Relaxed structures from a DFT study of RuO4 adsorbed on α-quartz SiO2(0001) with 9.7 geminal silanols per nm²

They can include metastable forms and reference structures, such as a clean host or a free molecule. Learned potentials proposed many of the starting structures, and made any amorphous part.

A slab (H28O88RuSi35), relaxed in r2SCAN+rVV10 with the first 56 atoms held:
152
Lattice="12.8783 0 0 -6.4392 11.153 0 0 0 26" pbc="T T F"
O 4.898 0.035 5
H 0.004 0.703 5.009
O 0.299 1.628 5
H 8.283 2.296 5.009
O 8.578 3.221 5
H 3.683 3.89 5.009
O 3.978 4.815 5
H -0.916 5.483 5.009
O -0.621 6.408 5
H 7.363 7.076 5.009
O 7.658 8.001 5
H 2.764 8.669 5.009
O 3.058 9.595 5
H -1.836 10.263 5.009
H 6.634 0.006 5.192
H 2.035 1.599 5.192
H 10.314 3.192 5.192
H 5.714 4.786 5.192
H 1.115 6.379 5.192
H -3.485 7.972 5.192
H 4.794 9.565 5.192
O 7.541 0.274 5.441
O 2.942 1.867 5.441
O -1.658 3.46 5.441
O 6.621 5.053 5.441
O 2.022 6.647 5.441
O -2.578 8.24 5.441
O 5.701 9.833 5.441
Si 4.106 0.968 6.098
Si -0.493 2.562 6.098
Si 7.786 4.155 6.098
Si 3.187 5.748 6.098
Si -1.413 7.341 6.098
Si 6.866 8.935 6.098
Si 2.267 10.528 6.098
O 9.677 0.513 6.697
O 5.077 2.107 6.697
O 0.478 3.7 6.697
O 8.757 5.293 6.697
O 4.157 6.887 6.697
O -0.442 8.48 6.697
O -5.042 10.073 6.697
O -0.869 1.538 7.291
O 7.41 3.131 7.291
O 2.81 4.724 7.291
O -1.789 6.317 7.291
O 6.49 7.911 7.291
O 1.891 9.504 7.291
O -2.709 11.097 7.291
Si 10.744 0.739 7.89
Si 6.144 2.333 7.89
Si 1.545 3.926 7.89
Si -3.054 5.519 7.89
Si 5.224 7.113 7.89
Si 0.625 8.706 7.89
Si -3.974 10.299 7.89
O 6.625 0.914 8.48
O 2.016 2.505 8.482
O 10.295 4.099 8.486
O 5.696 5.693 8.486
O 1.097 7.286 8.485
O -3.503 8.879 8.486
O 4.777 10.473 8.487
O 10.065 1.574 9.095
O 5.466 3.166 9.097
O 0.865 4.761 9.095
O 9.146 6.353 9.095
O 4.542 7.947 9.094
O -0.051 9.542 9.096
O -4.651 11.134 9.096
Si 1.748 1.476 9.698
Si 10.024 3.067 9.7
Si 5.426 4.661 9.7
Si 0.826 6.256 9.7
Si -3.774 7.847 9.7
Si 4.502 9.44 9.699
Si -0.087 11.038 9.694
O 4.897 0.102 10.359
O 0.297 1.684 10.376
O 8.573 3.275 10.378
O 3.973 4.868 10.375
O -0.624 6.469 10.377
O 7.65 8.052 10.372
O 3.05 9.649 10.374
O 7.49 0.122 10.818
O 2.892 1.72 10.814
O -1.711 3.304 10.819
O 6.568 4.897 10.82
O 1.969 6.491 10.818
O -2.634 8.085 10.822
O 5.643 9.672 10.82
Si 4.189 1.032 11.475
Si -0.412 2.626 11.484
Si 7.865 4.215 11.488
Si 3.267 5.809 11.484
Si -1.334 7.407 11.488
Si 6.941 8.989 11.483
Si 2.347 10.591 11.486
O 9.862 0.528 11.99
O 5.255 2.121 12
O 0.655 3.724 11.988
O 8.934 5.31 11.992
O 4.337 6.904 11.989
O -0.271 8.506 11.997
O -4.872 10.086 11.988
O 3.735 0.18 12.767
O -0.857 1.796 12.798
O 7.415 3.386 12.8
O 2.818 4.982 12.798
O -1.782 6.572 12.798
O 6.498 8.16 12.798
O 1.896 9.762 12.798
Si 10.773 0.887 13.283
Si 6.168 2.478 13.292
Si 1.567 4.078 13.282
Si -3.031 5.667 13.285
Si 5.245 7.259 13.285
Si 0.647 8.858 13.288
Si -3.945 10.434 13.27
O 6.918 1.231 13.999
O 2.308 2.82 13.983
O -2.29 4.416 13.996
O 5.981 6.009 14
O 1.393 7.604 13.988
O -3.207 9.189 13.992
O 5.081 10.791 13.992
H 6.495 0.378 14.222
H 1.884 1.962 14.174
H 10.179 3.549 14.188
H 5.572 5.14 14.187
H 0.982 6.739 14.186
H -3.618 8.324 14.195
H 4.672 9.923 14.183
O 1.566 0.168 14.294
H 8.893 1.583 14.285
O 9.847 1.78 14.293
H 4.297 3.166 14.304
O 5.246 3.38 14.3
H -0.306 4.772 14.296
O 0.647 4.97 14.297
H 7.972 6.369 14.292
O 8.926 6.565 14.295
H 3.369 7.969 14.281
O 4.323 8.163 14.288
H -1.224 9.577 14.299
O -0.266 9.748 14.311
H -5.831 11.132 14.272
O 4.147 0.613 15.651
O 1.918 1.629 16.934
Ru 3.112 0.446 16.976
O -4.019 10.067 16.98
O 4.01 0.635 18.384

A slab (H28O88RuSi35), relaxed in r2SCAN+rVV10 with the first 56 atoms held:
152
Lattice="12.8783 0 0 -6.4392 11.153 0 0 0 26" pbc="T T F"
O 4.898 0.035 5
H 0.004 0.703 5.009
O 0.299 1.628 5
H 8.283 2.296 5.009
O 8.578 3.221 5
H 3.683 3.89 5.009
O 3.978 4.815 5
H -0.916 5.483 5.009
O -0.621 6.408 5
H 7.363 7.076 5.009
O 7.658 8.001 5
H 2.764 8.669 5.009
O 3.058 9.595 5
H -1.836 10.263 5.009
H 6.634 0.006 5.192
H 2.035 1.599 5.192
H 10.314 3.192 5.192
H 5.714 4.786 5.192
H 1.115 6.379 5.192
H -3.485 7.972 5.192
H 4.794 9.565 5.192
O 7.541 0.274 5.441
O 2.942 1.867 5.441
O -1.658 3.46 5.441
O 6.621 5.053 5.441
O 2.022 6.647 5.441
O -2.578 8.24 5.441
O 5.701 9.833 5.441
Si 4.106 0.968 6.098
Si -0.493 2.562 6.098
Si 7.786 4.155 6.098
Si 3.187 5.748 6.098
Si -1.413 7.341 6.098
Si 6.866 8.935 6.098
Si 2.267 10.528 6.098
O 9.677 0.513 6.697
O 5.077 2.107 6.697
O 0.478 3.7 6.697
O 8.757 5.293 6.697
O 4.157 6.887 6.697
O -0.442 8.48 6.697
O -5.042 10.073 6.697
O -0.869 1.538 7.291
O 7.41 3.131 7.291
O 2.81 4.724 7.291
O -1.789 6.317 7.291
O 6.49 7.911 7.291
O 1.891 9.504 7.291
O -2.709 11.097 7.291
Si 10.744 0.739 7.89
Si 6.144 2.333 7.89
Si 1.545 3.926 7.89
Si -3.054 5.519 7.89
Si 5.224 7.113 7.89
Si 0.625 8.706 7.89
Si -3.974 10.299 7.89
O 6.617 0.914 8.486
O 2.022 2.505 8.48
O 10.293 4.099 8.489
O 5.698 5.695 8.49
O 1.094 7.286 8.487
O -3.505 8.878 8.485
O 4.784 10.472 8.48
O 10.066 1.572 9.097
O 5.465 3.17 9.095
O 0.868 4.758 9.097
O 9.144 6.353 9.095
O 4.546 7.948 9.095
O -0.054 9.543 9.095
O -4.652 11.133 9.095
Si 1.747 1.476 9.694
Si 10.024 3.066 9.702
Si 5.428 4.662 9.704
Si 0.825 6.253 9.7
Si -3.775 7.847 9.699
Si 4.51 9.444 9.695
Si -0.093 11.036 9.7
O 4.894 0.093 10.377
O 0.293 1.688 10.362
O 8.573 3.27 10.383
O 3.978 4.875 10.382
O -0.63 6.452 10.372
O 7.653 8.054 10.38
O 3.056 9.658 10.362
O 7.487 0.121 10.821
O 2.885 1.713 10.818
O -1.712 3.304 10.822
O 6.57 4.892 10.826
O 1.967 6.491 10.82
O -2.629 8.084 10.815
O 5.65 9.682 10.816
Si 4.183 1.033 11.484
Si -0.408 2.624 11.479
Si 7.866 4.209 11.495
Si 3.266 5.816 11.49
Si -1.333 7.399 11.48
Si 6.946 8.999 11.487
Si 2.349 10.588 11.479
O 9.854 0.529 11.995
O 5.248 2.133 11.99
O 0.66 3.719 11.986
O 8.937 5.301 12.002
O 4.328 6.916 11.999
O -0.255 8.487 11.976
O -4.861 10.093 11.99
O 3.736 0.206 12.799
O -0.848 1.783 12.787
O 7.414 3.377 12.807
O 2.814 4.986 12.802
O -1.785 6.581 12.798
O 6.491 8.178 12.802
O 1.901 9.744 12.78
Si 10.774 0.891 13.28
Si 6.151 2.487 13.289
Si 1.565 4.079 13.284
Si -3.03 5.672 13.291
Si 5.24 7.276 13.293
Si 0.65 8.85 13.273
Si -3.952 10.452 13.285
O 6.859 1.222 14.013
O 2.305 2.83 13.998
O -2.279 4.433 14.01
O 5.982 6.025 14.001
O 1.372 7.606 14.01
O -3.208 9.203 13.995
O 5.066 10.802 14.012
H 6.452 0.335 14.113
H 1.897 1.962 14.187
H 10.201 3.557 14.193
H 5.571 5.158 14.191
H 0.966 6.734 14.185
H -3.617 8.335 14.187
H 4.643 9.945 14.218
O 1.562 0.195 14.293
H 8.907 1.644 14.253
O 9.862 1.823 14.271
H 4.282 3.197 14.296
O 5.235 3.396 14.292
H -0.319 4.779 14.281
O 0.636 4.975 14.287
H 7.969 6.377 14.289
O 8.923 6.574 14.294
H 3.368 7.986 14.308
O 4.322 8.174 14.305
H -1.242 9.559 14.263
O -0.289 9.764 14.255
H -5.831 11.151 14.288
O 2.226 10.525 15.708
O 8.279 1.858 16.827
O -0.186 11.151 16.884
Ru 7.918 0.221 16.962
O 2.047 10.796 18.434
